Relaxed crystal structures

PbNiO3 (R3c), relaxed in HSE06:
{"group": "R3c", "cell": {"a": 5.354, "c": 14.181}, "sites": [["Pb", "6a", 0, 0, 0.2864], ["Ni", "6a", 0, 0, -0.0031], ["O", "18b", 0.0466, 0.358, 0.0656]]}

Ni2FeO3 (C2/c), relaxed in r2SCAN+U:
{"group": "C2/c", "cell": {"a": 2.975, "b": 5.141, "c": 14.989, "beta": 91.54}, "sites": [["Fe", "4a", 0, 0, 0], ["Ni", "8f", -0.0108, 0.6782, 0.1668], ["O", "8f", -0.0263, 0.3457, 0.087], ["O", "4e", 0, 0.0117, 0.25]]}

Ni6FeO7 (C2/c), relaxed in r2SCAN+U:
{"group": "C2/c", "cell": {"a": 2.965, "b": 5.128, "c": 34.288, "beta": 90.44}, "sites": [["Fe", "4a", 0, 0, 0], ["Ni", "8f", -0.0154, 0.6697, 0.0731], ["Ni", "8f", -0.0094, 0.3365, 0.1434], ["Ni", "8f", -0.0032, 0.0033, 0.2136], ["O", "8f", -0.0226, 0.3361, 0.038], ["O", "8f", -0.0125, 0.0032, 0.1083], ["O", "8f", -0.0063, 0.6699, 0.1786], ["O", "4e", 0, 0.3367, 0.25]]}

Ni2CoO3 (P63/mmc), relaxed in r2SCAN+U:
{"group": "P6_3/mmc", "cell": {"a": 2.962, "c": 14.779}, "sites": [["Ni", "4f", "1/3", "2/3", 0.1655], ["Co", "2a", 0, 0, 0], ["O", "2b", 0, 0, 0.25], ["O", "4f", "1/3", "2/3", 0.5842]]}

Ni6FeO7 (P63/mmc), relaxed in r2SCAN+U:
{"group": "P6_3/mmc", "cell": {"a": 2.961, "c": 34.186}, "sites": [["Fe", "2c", "1/3", "2/3", 0.25], ["Ni", "4f", "1/3", "2/3", 0.0353], ["Ni", "4e", 0, 0, 0.1058], ["Ni", "4f", "2/3", "1/3", 0.1763], ["O", "2a", 0, 0, 0], ["O", "4f", "2/3", "1/3", 0.0705], ["O", "4f", "1/3", "2/3", 0.141], ["O", "4e", 0, 0, 0.2114]]}

Ni6FeO7 (C2), relaxed in r2SCAN+U:
{"group": "C2", "cell": {"a": 2.968, "b": 5.142, "c": 34.226, "beta": 91.17}, "sites": [["Fe", "4c", -0.0668, 0.3392, 0.0391], ["Ni", "4c", -0.0911, 0.021, 0.1122], ["Ni", "4c", -0.075, 0.6878, 0.1825], ["Ni", "4c", -0.0583, 0.3544, 0.2528], ["Ni", "4c", -0.0418, 0.0211, 0.3231], ["Ni", "4c", -0.0252, 0.6877, 0.3934], ["Ni", "4c", -0.0086, 0.3544, 0.4636], ["O", "2a", 0, -0.0055, 0], ["O", "4c", -0.1041, 0.6895, 0.0772], ["O", "4c", -0.0833, 0.3545, 0.1474], ["O", "4c", -0.0666, 0.0211, 0.2177], ["O", "4c", -0.05, 0.6878, 0.288], ["O", "4c", -0.0335, 0.3544, 0.3582], ["O", "4c", -0.0169, 0.0211, 0.4285], ["O", "2b", 0, 0.6877, 0.5]]}

Ni6FeO7 (Amm2), relaxed in r2SCAN+U:
{"group": "Amm2", "cell": {"a": 34.228, "b": 2.97, "c": 5.135}, "sites": [["Fe", "4c", 0.0391, 0, 0.2933], ["Ni", "4c", 0.1122, 0, 0.9316], ["Ni", "4c", 0.1825, 0, 0.5982], ["Ni", "4c", 0.2528, 0, 0.265], ["Ni", "4c", 0.3231, 0, 0.9318], ["Ni", "4c", 0.3934, 0, 0.5986], ["Ni", "4c", 0.4636, 0, 0.2654], ["O", "2a", 0, 0, -0.0056], ["O", "4c", 0.0772, 0, 0.5952], ["O", "4c", 0.1474, 0, 0.2648], ["O", "4c", 0.2177, 0, 0.9316], ["O", "4c", 0.2879, 0, 0.5984], ["O", "4c", 0.3582, 0, 0.2652], ["O", "4c", 0.4285, 0, 0.932], ["O", "2b", 0.5, 0, 0.5988]]}
